Relaxed surfaces of BaTaN2 (P4/nmm)

Miller indices refer to the conventional cell with roughly a = 4.0 Å, c = 8.2 Å. A slab's termination, or an adsorbate's site, needn't be the most stable one. Unless it was free, the lattice is the bulk crystal's, which may come from another functional.

A (001) slab (4 Ba, 8 N and 4 Ta atoms, net moment 0.5 μB), relaxed in r2SCAN with the first 4 atoms held:
16
Lattice="4.0656 0 0 0 4.0656 0 0 0 29.9872" pbc="T T F"
N 1.016 1.016 13.323
Ba 3.049 3.049 13.749
Ba 1.016 1.016 16.238
N 3.049 3.049 16.664
Ba 1.016 1.016 7.73
N 3.049 3.049 8.354
Ta 3.049 3.049 10.193
N 3.049 1.016 10.892
N 1.016 3.049 10.892
Ta 1.016 1.016 11.453
Ta 3.049 3.049 18.535
N 3.049 1.016 19.095
N 1.016 3.049 19.095
Ta 1.016 1.016 19.794
N 1.016 1.016 21.633
Ba 3.049 3.049 22.257
